Relaxed structures from a DFT study of an O vacancy near the interface of monoclinic HfO2(001) on amorphous SiO2

They can include metastable forms and reference structures, such as a clean host or a free molecule. Learned potentials proposed many of the starting structures, and made any amorphous part.

A periodic cell (Hf50O177Si39), relaxed in HSE06:
266
Lattice="11.4649 0 0 0.1224 11.5557 0 0 0 26.6217" pbc="T T T"
O 10.514 1.814 0.111
O 0.528 4.058 0.056
O 2.881 8.569 0.144
O 7.932 8.811 0.112
O 3.455 11.293 0.092
O 1.131 6.708 0.179
O 6.155 4.151 0.302
O 2.803 2.28 0.51
O 9.66 5.292 0.532
O 0.602 9.298 0.516
O 7.467 0.236 0.638
Hf 5.698 11.394 0.685
O 5.396 6.93 0.924
Hf 10.007 9.005 0.979
Hf 3.487 6.698 1.086
Hf 0.803 2.225 1.225
Hf 7.761 4.483 1.239
Hf 9.137 0.783 1.409
Hf 4.742 3.196 1.388
Hf 0.138 5.568 1.579
Hf 2.423 10.082 1.56
Hf 6.815 7.974 1.686
O 1.209 0.306 1.777
O 8.324 2.684 1.804
O 5.852 9.714 1.885
O 10.653 7.347 2.008
O 5.481 1.448 2.369
O 10.14 10.685 2.402
O 0.921 3.776 2.548
O 7.762 6.158 2.458
O 3.309 8.374 2.611
O 10.839 1.744 2.738
O 1.796 6.282 2.74
O 8.625 8.662 2.716
O 6.319 4.012 2.815
O 3.874 10.971 2.78
O 3.582 2.884 3.203
O 10.357 5.121 3.237
O 8.168 0.564 3.289
O 1.26 9.736 3.275
O 5.953 7.614 3.545
Hf 0.232 0 3.652
Hf 7.162 2.291 3.685
Hf 2.654 4.61 3.691
Hf 9.508 6.969 3.71
Hf 4.857 9.359 3.758
Hf 3.991 1.062 4.02
Hf 1.795 7.936 4.143
Hf 8.683 10.3 4.098
Hf 10.875 3.35 4.16
Hf 6.323 5.691 4.163
O 1.954 0.808 4.397
O 8.868 3.044 4.504
O 4.327 5.41 4.468
O 6.672 10.064 4.452
O 11.248 7.556 4.559
O 5.877 1.326 5.035
O 10.561 10.554 5.046
O 1.309 3.632 5.107
O 8.226 5.934 5.111
O 3.666 8.258 5.176
O 11.168 1.464 5.335
O 4.392 10.736 5.347
O 6.614 3.785 5.378
O 2.068 6.091 5.399
O 8.971 8.385 5.366
O 3.609 2.061 5.886
O 1.38 8.978 5.916
O 8.299 11.298 5.926
O 10.506 4.388 5.956
O 5.967 6.574 6.058
Hf 1.61 1.747 6.278
Hf 8.491 4.061 6.34
Hf 10.868 8.624 6.337
Hf 6.3 10.971 6.293
Hf 3.938 6.366 6.375
Hf 9.919 0.422 6.711
Hf 5.331 2.759 6.713
Hf 3.123 9.665 6.75
Hf 0.783 5.068 6.782
Hf 7.707 7.349 6.783
O 2.15 11.452 7.037
O 8.98 2.239 7.128
O 4.369 4.535 7.132
O 6.72 9.124 7.091
O 11.326 6.86 7.231
O 10.892 10.279 7.642
O 6.219 1.055 7.656
O 1.662 3.358 7.711
O 8.581 5.659 7.763
O 4.011 7.96 7.772
O 0.116 1.293 7.947
O 4.799 10.522 7.93
O 7.031 3.628 7.987
O 2.459 5.92 8.03
O 9.365 8.196 8.027
O 8.84 0.085 8.517
O 4.289 2.434 8.531
O 2.021 9.307 8.505
O 11.167 4.711 8.613
O 6.681 7.04 8.677
Hf 7.922 1.874 8.897
Hf 5.68 8.808 8.937
Hf 1.099 11.117 8.872
Hf 3.332 4.21 8.966
Hf 10.241 6.514 9.062
Hf 4.712 0.601 9.283
Hf 0.169 2.897 9.37
Hf 7.111 5.209 9.43
Hf 9.389 9.833 9.355
Hf 2.5 7.557 9.452
O 2.716 0.262 9.662
O 7.401 9.542 9.723
O 9.647 2.441 9.866
O 5.105 4.897 9.854
O 0.536 7.107 9.917
O 6.596 0.847 10.249
O 11.266 10.138 10.198
O 2.03 3.184 10.303
O 8.973 5.376 10.388
O 4.437 7.74 10.389
O 0.476 0.996 10.546
O 7.346 3.293 10.526
O 5.148 10.231 10.509
O 2.842 5.604 10.627
O 9.703 7.914 10.728
O 4.327 1.623 11.064
O 2.12 8.832 11.104
O 8.978 10.952 11.134
O 11.261 3.872 11.249
Hf 2.33 1.212 11.524
O 6.726 6.121 11.513
Hf 9.225 3.628 11.581
Hf 4.72 5.925 11.618
Hf 7.07 10.461 11.599
Hf 0.122 8.249 11.707
Hf 6.138 2.202 11.79
Hf 10.764 11.534 11.828
Hf 3.861 9.467 11.895
Hf 1.562 4.593 12.025
O 3.025 11.139 12.339
Hf 8.416 7.034 12.391
O 7.53 8.761 12.373
O 5.018 3.859 12.481
O 1.469 6.867 12.564
O 11.02 9.836 12.704
O 9.641 1.65 12.794
O 2.55 2.892 12.845
O 7.21 0.674 12.873
O 7.622 3.072 13.036
O 4.011 7.707 12.994
O 9.354 4.947 13.081
O 5.46 10.512 13.081
O 0.691 0.646 13.156
O 10.49 7.07 13.178
O 3.295 5.387 13.261
Si 4.006 3.115 13.538
O 4.785 1.605 13.598
Si 8.253 1.705 13.641
O 0.478 4.777 13.646
Si 2.723 6.878 13.581
Si 10.593 5.578 13.933
Si 5.034 0.056 14.23
O 1.602 9.81 14.263
O 8.07 6.929 14.369
Si 0.82 11.267 14.464
O 3.917 3.536 15.049
O 2.306 7.394 15.058
O 10.782 10.999 15.063
O 3.921 11.06 15.068
O 8.198 1.68 15.263
O 6.138 0.247 15.379
O 10.413 5.368 15.532
Si 1.617 8.785 15.531
O 8.965 9.089 15.584
O 1.504 0.388 15.718
Si 8.225 7.644 15.787
O 11.539 8.63 15.958
Si 10.358 9.754 16.02
Si 6.894 1.379 16.23
Si 2.897 11.113 16.296
O 6 2.728 16.444
O 6.772 7.835 16.445
Si 4.609 3.575 16.494
O 2.464 9.582 16.669
O 4.784 5.142 16.817
O 9.026 6.857 16.985
Si 10.257 5.821 17.072
O 3.517 2.947 17.492
O 10.254 10.3 17.519
O 3.4 0.305 17.568
O 0.147 6.546 17.573
O 7.216 0.764 17.687
O 4.569 7.698 17.665
Si 6.076 8.306 17.805
Si 4.192 6.142 17.95
O 6.318 9.892 17.879
O 2.612 5.983 18.123
O 10.024 4.65 18.21
Si 3.066 1.679 18.363
O 1.494 1.701 18.696
Si 7.038 11.076 18.711
Si 1.194 6.356 18.778
Si 10.069 10.575 19.083
O 6.624 7.701 19.22
O 4.941 5.675 19.3
O 8.471 10.68 19.371
O 10.739 0.368 19.454
O 1.325 7.707 19.632
O 3.97 1.725 19.682
Si 10.708 4.364 19.685
O 0.646 5.172 19.729
Si 0.386 1.458 19.855
O 10.752 9.382 19.946
O 5.958 11.396 19.865
O 11.022 2.824 20.005
Si 6.112 6.441 20.092
O 7.355 5.461 20.341
Si 0.735 8.908 20.508
O 1.828 10.113 20.459
Si 4.82 0.791 20.675
O 9.775 4.853 20.915
O 1.191 0.989 21.202
O 5.825 1.737 21.495
O 5.448 6.823 21.53
O 3.81 11.543 21.546
Si 8.318 5.012 21.555
Si 2.208 11.228 21.585
O 5.197 4.198 22.038
O 0.575 8.464 22.062
O 7.733 3.599 22.151
Si 6.237 3.002 22.381
Si 5.031 5.704 22.623
O 8.31 6.186 22.696
O 1.734 10.598 23.023
O 3.563 5.871 23.219
Si 0.775 9.319 23.418
O 6.078 2.428 23.897
O 6.032 5.813 23.885
Si 7.416 6.595 24
O 10.802 9.792 23.962
O 10.148 0.676 24.338
O 7.124 8.155 24.258
O 11.235 2.965 24.421
O 1.721 4.641 24.375
O 8.3 10.386 24.497
O 3.551 1.381 24.591
Si 3.228 5.125 24.627
O 1.375 8.407 24.609
O 10.723 5.484 24.761
Si 9.826 10.741 24.806
Si 4.827 2.379 24.896
O 4.16 3.832 24.902
Si 0.336 4.336 25.069
Si 11.107 1.592 25.212
O 8.166 6.016 25.318
Si 7.286 9.4 25.298
O 1.145 1.064 25.674
O 5.959 10.191 25.715
Si 9.707 6.205 25.782
O 3.446 6.051 25.879
Si 2.778 1.068 25.983
O 10.143 7.717 26.006
Si 1.387 8.194 26.206
O 5.227 1.801 26.373
O 9.98 10.743 26.423

A periodic cell (Hf50O177Si39, charge -1, net moment 1 μB), relaxed in HSE06:
266
Lattice="11.4649 0 0 0.1224 11.5557 0 0 0 26.6217" pbc="T T T"
O 0.518 4.037 0.045
O 10.531 1.796 0.105
O 1.115 6.702 0.15
O 7.929 8.82 0.107
O 3.459 11.286 0.088
O 2.879 8.565 0.159
O 6.162 4.198 0.307
O 2.779 2.265 0.476
O 9.655 5.286 0.514
O 0.596 9.292 0.513
O 7.47 0.245 0.624
Hf 5.698 11.413 0.697
O 5.399 7.008 0.818
Hf 10.001 8.995 0.976
Hf 3.501 6.67 1.11
Hf 0.808 2.234 1.231
Hf 7.776 4.485 1.248
Hf 9.141 0.781 1.405
Hf 4.745 3.239 1.388
Hf 0.159 5.563 1.568
Hf 2.417 10.078 1.56
Hf 6.793 7.976 1.671
O 1.204 0.308 1.772
O 8.333 2.674 1.802
O 5.857 9.74 1.896
O 10.628 7.335 1.99
O 5.478 1.452 2.364
O 7.738 6.17 2.432
O 10.139 10.68 2.396
O 0.895 3.764 2.566
O 3.296 8.395 2.622
O 10.83 1.738 2.74
O 8.619 8.664 2.717
O 6.345 3.986 2.825
O 1.717 6.324 2.755
O 3.863 10.985 2.781
O 3.564 2.886 3.16
O 10.328 5.113 3.219
O 8.159 0.548 3.278
O 1.251 9.745 3.275
O 5.909 7.614 3.525
Hf 0.227 0.002 3.646
Hf 2.71 4.663 3.581
Hf 7.169 2.281 3.689
Hf 9.492 6.956 3.693
Hf 4.843 9.368 3.754
Hf 3.985 1.08 4.002
Hf 6.243 5.69 4.139
Hf 1.794 7.937 4.147
Hf 8.676 10.292 4.09
Hf 10.883 3.361 4.157
O 1.948 0.823 4.393
O 8.873 3.029 4.511
O 6.666 10.053 4.465
O 4.336 5.262 4.647
O 11.227 7.571 4.552
O 5.865 1.319 5.029
O 10.547 10.559 5.043
O 1.296 3.649 5.128
O 8.184 5.933 5.087
O 3.664 8.262 5.189
O 11.165 1.466 5.337
O 4.38 10.743 5.349
O 6.618 3.764 5.389
O 2.061 6.13 5.409
O 8.954 8.386 5.369
O 3.606 2.086 5.877
O 10.491 4.422 5.943
O 1.367 8.999 5.919
O 8.289 11.314 5.921
O 5.946 6.615 6.049
Hf 1.607 1.774 6.263
Hf 8.482 4.073 6.321
Hf 10.857 8.629 6.324
Hf 6.29 10.983 6.284
Hf 3.924 6.356 6.394
Hf 9.911 0.433 6.699
Hf 5.318 2.776 6.711
Hf 3.113 9.673 6.744
Hf 0.784 5.072 6.757
Hf 7.687 7.353 6.76
O 2.147 11.469 7.041
O 8.98 2.252 7.134
O 6.719 9.14 7.104
O 4.406 4.557 7.217
O 11.319 6.868 7.227
O 10.881 10.294 7.639
O 6.21 1.074 7.654
O 1.663 3.372 7.724
O 8.568 5.676 7.753
O 3.997 7.978 7.793
O 0.107 1.309 7.948
O 4.793 10.536 7.932
O 7.032 3.639 7.996
O 2.449 5.925 8.041
O 9.359 8.206 8.029
O 8.825 0.092 8.513
O 4.267 2.43 8.537
O 2.005 9.317 8.507
O 11.152 4.715 8.603
O 6.66 7.042 8.677
Hf 7.917 1.885 8.889
Hf 5.673 8.816 8.93
Hf 1.09 11.13 8.859
Hf 3.325 4.216 8.979
Hf 10.236 6.521 9.043
Hf 4.705 0.608 9.278
Hf 9.38 9.844 9.341
Hf 0.162 2.909 9.362
Hf 7.101 5.216 9.417
Hf 2.493 7.569 9.445
O 2.71 0.259 9.674
O 7.397 9.541 9.734
O 9.642 2.445 9.873
O 5.103 4.893 9.886
O 0.527 7.119 9.914
O 6.586 0.853 10.25
O 11.254 10.144 10.195
O 2.016 3.184 10.318
O 8.958 5.383 10.38
O 4.426 7.744 10.401
O 0.468 1.002 10.545
O 7.339 3.3 10.528
O 5.142 10.235 10.512
O 2.832 5.609 10.635
O 9.693 7.915 10.735
O 4.319 1.631 11.071
O 2.109 8.847 11.104
O 8.969 10.965 11.131
O 11.25 3.894 11.246
Hf 2.322 1.216 11.52
O 6.72 6.141 11.528
Hf 9.216 3.643 11.571
Hf 4.716 5.937 11.622
Hf 7.064 10.467 11.594
Hf 0.112 8.26 11.698
Hf 6.131 2.213 11.784
Hf 10.753 11.543 11.817
Hf 3.849 9.476 11.892
Hf 1.555 4.598 12.022
Hf 8.413 7.048 12.383
O 7.538 8.78 12.39
O 3.022 11.151 12.356
O 5.012 3.863 12.496
O 1.458 6.881 12.564
O 11.018 9.85 12.704
O 9.635 1.656 12.797
O 7.199 0.684 12.874
O 2.54 2.897 12.851
O 7.615 3.083 13.037
O 3.995 7.732 13.009
O 9.349 4.959 13.078
O 5.456 10.513 13.084
O 0.679 0.655 13.155
O 10.485 7.085 13.186
O 3.287 5.403 13.264
Si 3.997 3.113 13.539
O 4.774 1.606 13.607
Si 8.245 1.715 13.636
O 0.473 4.787 13.65
Si 2.71 6.891 13.58
Si 10.587 5.59 13.928
Si 5.024 0.057 14.228
O 1.59 9.814 14.267
O 8.066 6.935 14.372
Si 0.806 11.27 14.456
O 3.901 3.537 15.051
O 2.289 7.397 15.063
O 10.771 11.007 15.067
O 3.917 11.056 15.074
O 8.187 1.688 15.261
O 6.128 0.249 15.382
O 10.406 5.375 15.53
Si 1.603 8.789 15.531
O 8.951 9.1 15.597
O 1.494 0.393 15.711
Si 8.217 7.648 15.786
O 11.525 8.636 15.961
Si 10.347 9.762 16.023
Si 6.884 1.384 16.225
Si 2.883 11.117 16.292
O 5.988 2.733 16.446
O 6.764 7.834 16.448
Si 4.597 3.58 16.49
O 2.447 9.588 16.673
O 4.772 5.149 16.81
O 9.018 6.864 16.988
Si 10.249 5.828 17.067
O 3.508 2.957 17.495
O 10.251 10.31 17.524
O 3.384 0.312 17.566
O 0.137 6.554 17.574
O 7.21 0.77 17.684
O 4.559 7.705 17.662
Si 6.068 8.31 17.805
Si 4.183 6.148 17.943
O 6.315 9.895 17.878
O 2.602 5.991 18.12
O 10.019 4.655 18.207
Si 3.056 1.686 18.362
O 1.484 1.713 18.695
Si 7.032 11.083 18.708
Si 1.186 6.366 18.776
Si 10.064 10.583 19.087
O 6.61 7.705 19.222
O 4.932 5.677 19.291
O 8.465 10.689 19.371
O 10.731 0.379 19.458
O 1.318 7.718 19.628
O 3.962 1.731 19.678
Si 10.699 4.374 19.684
O 0.638 5.181 19.727
Si 0.38 1.468 19.857
O 10.747 9.391 19.95
O 5.949 11.402 19.858
O 11.015 2.834 20.006
Si 6.099 6.442 20.092
O 7.344 5.462 20.329
Si 0.732 8.917 20.51
O 1.822 10.125 20.451
Si 4.816 0.8 20.672
O 9.764 4.865 20.908
O 1.189 0.998 21.199
O 5.826 1.745 21.483
O 5.431 6.822 21.524
O 3.806 11.55 21.54
Si 8.305 5.024 21.552
Si 2.204 11.236 21.584
O 5.192 4.201 22.026
O 7.728 3.608 22.145
O 0.581 8.47 22.06
Si 6.231 3.007 22.382
Si 5.018 5.702 22.624
O 8.292 6.207 22.677
O 1.733 10.604 23.015
O 3.55 5.866 23.211
Si 0.774 9.324 23.423
O 6.076 2.424 23.89
O 6.028 5.812 23.874
O 10.797 9.797 23.944
Si 7.406 6.607 23.997
O 10.132 0.674 24.33
O 7.102 8.162 24.256
O 11.236 2.949 24.413
O 1.713 4.628 24.363
O 8.295 10.378 24.485
O 3.565 1.361 24.586
Si 3.216 5.121 24.628
O 1.383 8.422 24.61
O 10.72 5.473 24.748
Si 9.817 10.738 24.801
Si 4.825 2.376 24.897
O 4.157 3.826 24.869
Si 0.331 4.322 25.064
Si 11.112 1.573 25.204
O 8.171 6.017 25.292
Si 7.275 9.407 25.302
O 1.145 1.01 25.62
O 5.956 10.21 25.714
Si 9.708 6.202 25.772
O 3.445 6.043 25.87
Si 2.767 1.047 25.968
O 10.132 7.719 25.986
Si 1.396 8.19 26.21
O 5.236 1.827 26.376
O 9.979 10.736 26.413

A periodic cell (Hf50O177Si39, charge -2), relaxed in HSE06:
266
Lattice="11.4649 0 0 0.1224 11.5557 0 0 0 26.6217" pbc="T T T"
O 3.41 11.23 0.014
O 2.89 8.535 0.122
O 7.95 8.788 0.092
O 10.824 1.622 0.152
O 0.517 4.106 0.174
O 1.161 6.711 0.203
O 6.26 4.198 0.312
O 0.614 9.309 0.516
O 7.491 0.31 0.644
O 9.704 5.371 0.568
Hf 5.711 11.461 0.7
O 5.38 6.987 0.943
Hf 10.022 9.026 0.971
Hf 3.467 6.714 1.115
Hf 7.875 4.525 1.258
Hf 9.22 0.842 1.386
Hf 1.075 2.281 1.403
Hf 4.933 3.31 1.547
Hf 2.448 10.102 1.549
Hf 0.15 5.6 1.639
Hf 6.817 8.007 1.691
O 1.227 0.26 1.805
O 8.465 2.72 1.753
O 5.909 9.774 1.897
O 10.69 7.401 2.04
O 5.562 1.486 2.386
O 10.154 10.707 2.376
O 2.89 2.437 2.547
O 7.781 6.239 2.45
O 3.34 8.413 2.607
O 0.856 3.913 2.656
O 1.955 6.229 2.731
O 8.635 8.711 2.715
O 3.926 11.036 2.717
O 10.902 1.757 2.796
O 6.518 4.075 2.814
O 10.273 5.153 3.244
O 8.203 0.612 3.285
O 1.275 9.706 3.278
Hf 2.83 4.382 3.562
O 5.957 7.664 3.559
Hf 0.381 11.537 3.646
Hf 7.128 2.298 3.732
Hf 9.491 7.006 3.709
Hf 4.858 9.433 3.742
Hf 3.944 1.249 3.908
Hf 1.828 7.902 4.138
Hf 8.684 10.352 4.074
Hf 10.87 3.379 4.167
Hf 6.28 5.74 4.168
O 1.935 0.768 4.456
O 8.858 3.059 4.534
O 4.282 5.508 4.49
O 6.683 10.096 4.459
O 11.256 7.558 4.57
O 10.551 10.566 5.047
O 5.892 1.315 5.08
O 1.308 3.624 5.143
O 8.2 5.972 5.12
O 3.666 8.29 5.173
O 11.146 1.49 5.378
O 6.609 3.834 5.394
O 8.972 8.406 5.377
O 4.387 10.751 5.35
O 2.022 6.18 5.49
O 3.562 2.143 5.81
O 1.379 9.017 5.908
O 8.296 11.334 5.928
O 10.496 4.44 5.964
O 5.954 6.611 6.073
Hf 1.582 1.769 6.268
Hf 8.486 4.093 6.329
Hf 10.879 8.644 6.317
Hf 6.281 11.016 6.272
Hf 3.908 6.399 6.368
Hf 5.294 2.79 6.646
Hf 9.909 0.444 6.702
Hf 3.117 9.699 6.724
Hf 0.787 5.093 6.763
Hf 7.699 7.381 6.772
O 8.978 2.27 7.148
O 4.347 4.561 7.134
O 6.717 9.154 7.105
O 2.161 11.485 7.08
O 11.313 6.888 7.254
O 10.882 10.306 7.648
O 6.205 1.1 7.662
O 1.648 3.386 7.74
O 8.57 5.695 7.775
O 3.995 8.002 7.778
O 4.794 10.557 7.936
O 0.104 1.313 7.974
O 7.019 3.663 7.988
O 9.351 8.223 8.046
O 2.452 5.942 8.069
O 8.818 0.106 8.525
O 4.242 2.436 8.491
O 2 9.323 8.508
O 11.147 4.732 8.628
O 6.659 7.062 8.687
Hf 7.901 1.902 8.876
Hf 5.669 8.834 8.919
Hf 1.094 11.135 8.87
Hf 3.316 4.222 8.953
Hf 10.234 6.536 9.052
Hf 4.703 0.63 9.264
Hf 9.377 9.864 9.34
Hf 0.159 2.921 9.364
Hf 7.1 5.23 9.406
Hf 2.486 7.583 9.437
O 2.714 0.261 9.695
O 7.395 9.55 9.741
O 9.634 2.457 9.879
O 5.095 4.912 9.858
O 0.524 7.134 9.931
O 11.246 10.15 10.207
O 6.58 0.86 10.252
O 2.016 3.195 10.323
O 8.949 5.394 10.396
O 4.414 7.756 10.395
O 7.328 3.312 10.523
O 5.14 10.244 10.515
O 0.471 1.01 10.564
O 2.827 5.611 10.642
O 9.689 7.916 10.76
O 4.316 1.662 11.058
O 2.099 8.867 11.114
O 8.966 10.97 11.145
O 11.249 3.899 11.26
Hf 2.327 1.23 11.522
O 6.711 6.153 11.531
Hf 9.212 3.654 11.562
Hf 4.708 5.949 11.601
Hf 7.061 10.469 11.595
Hf 0.108 8.268 11.708
Hf 6.13 2.22 11.777
Hf 10.753 11.549 11.824
Hf 3.84 9.492 11.886
Hf 1.556 4.605 12.019
Hf 8.408 7.049 12.386
O 7.535 8.783 12.403
O 3.03 11.172 12.375
O 5.016 3.876 12.485
O 1.456 6.893 12.571
O 11.021 9.859 12.72
O 9.636 1.657 12.802
O 7.194 0.69 12.874
O 2.543 2.91 12.863
O 7.614 3.089 13.033
O 3.993 7.748 13.007
O 9.35 4.96 13.082
O 5.451 10.518 13.089
O 0.673 0.656 13.176
O 10.48 7.089 13.214
O 3.293 5.413 13.261
Si 4.005 3.134 13.535
O 4.774 1.619 13.607
Si 8.243 1.72 13.629
Si 2.715 6.899 13.577
O 0.481 4.799 13.659
Si 10.586 5.585 13.935
Si 5.016 0.067 14.223
O 1.592 9.808 14.277
O 8.045 6.92 14.384
Si 0.799 11.259 14.465
O 3.941 3.571 15.047
O 2.301 7.391 15.068
O 10.765 10.985 15.078
O 3.91 11.082 15.083
O 8.187 1.69 15.256
O 6.125 0.246 15.376
O 10.389 5.336 15.535
Si 1.613 8.78 15.538
O 8.954 9.068 15.61
O 1.477 0.374 15.734
Si 8.211 7.621 15.801
O 11.537 8.62 15.978
Si 10.349 9.737 16.029
Si 6.891 1.372 16.22
Si 2.88 11.112 16.304
O 5.995 2.715 16.465
Si 4.609 3.57 16.498
O 6.769 7.812 16.488
O 2.464 9.576 16.676
O 4.796 5.127 16.865
O 9.018 6.832 16.999
Si 10.24 5.786 17.073
O 3.497 2.933 17.469
O 10.245 10.29 17.525
O 3.378 0.295 17.588
O 0.14 6.498 17.569
O 7.235 0.739 17.666
O 4.559 7.679 17.702
Si 6.07 8.283 17.846
O 6.311 9.87 17.915
Si 4.183 6.123 17.989
O 2.601 5.95 18.141
O 10.002 4.621 18.222
Si 3.062 1.68 18.37
O 1.492 1.713 18.71
Si 7.044 11.073 18.709
Si 1.176 6.319 18.783
Si 10.066 10.557 19.088
O 6.604 7.676 19.266
O 4.911 5.665 19.351
O 8.471 10.673 19.378
O 10.743 0.347 19.451
O 1.297 7.673 19.628
O 3.986 1.754 19.674
Si 10.678 4.336 19.704
O 0.62 5.141 19.738
Si 0.385 1.439 19.865
O 10.73 9.351 19.941
O 5.98 11.442 19.853
O 11.004 2.795 20.02
Si 6.092 6.416 20.149
O 7.332 5.427 20.373
O 1.803 10.084 20.397
Si 0.714 8.878 20.505
Si 4.825 0.808 20.674
O 9.742 4.816 20.93
O 1.198 0.947 21.193
O 5.798 1.729 21.548
Si 2.22 11.175 21.538
O 3.814 11.499 21.466
Si 8.291 4.984 21.599
O 5.442 6.796 21.587
O 5.185 4.18 22.082
O 0.552 8.439 22.053
O 7.71 3.576 22.202
Si 6.211 2.979 22.47
Si 5.024 5.676 22.692
O 8.292 6.175 22.716
O 1.809 10.497 22.95
O 3.564 5.884 23.284
Si 0.764 9.315 23.41
O 6.048 5.759 23.933
O 10.798 9.87 23.873
O 6.061 2.401 23.975
Si 7.41 6.584 24.041
O 7.062 8.135 24.273
O 10.008 0.738 24.383
O 1.66 4.752 24.426
O 8.281 10.333 24.439
O 3.653 1.159 24.457
O 11.449 2.833 24.527
O 1.334 8.405 24.61
Si 3.198 5.081 24.665
O 4.048 3.722 24.773
O 10.669 5.335 24.79
Si 9.786 10.759 24.764
Si 4.745 2.294 24.923
O 1.097 0.435 25.12
Si 11.235 1.397 25.205
Si 0.354 4.26 25.176
O 8.196 6.046 25.342
Si 7.276 9.392 25.303
Si 2.608 0.793 25.667
O 5.982 10.221 25.739
Si 9.752 6.207 25.783
O 3.508 5.908 25.965
O 10.213 7.717 25.97
Si 1.378 8.194 26.214
O 9.951 10.697 26.374
O 5.09 1.85 26.454
O 2.329 2.148 26.497
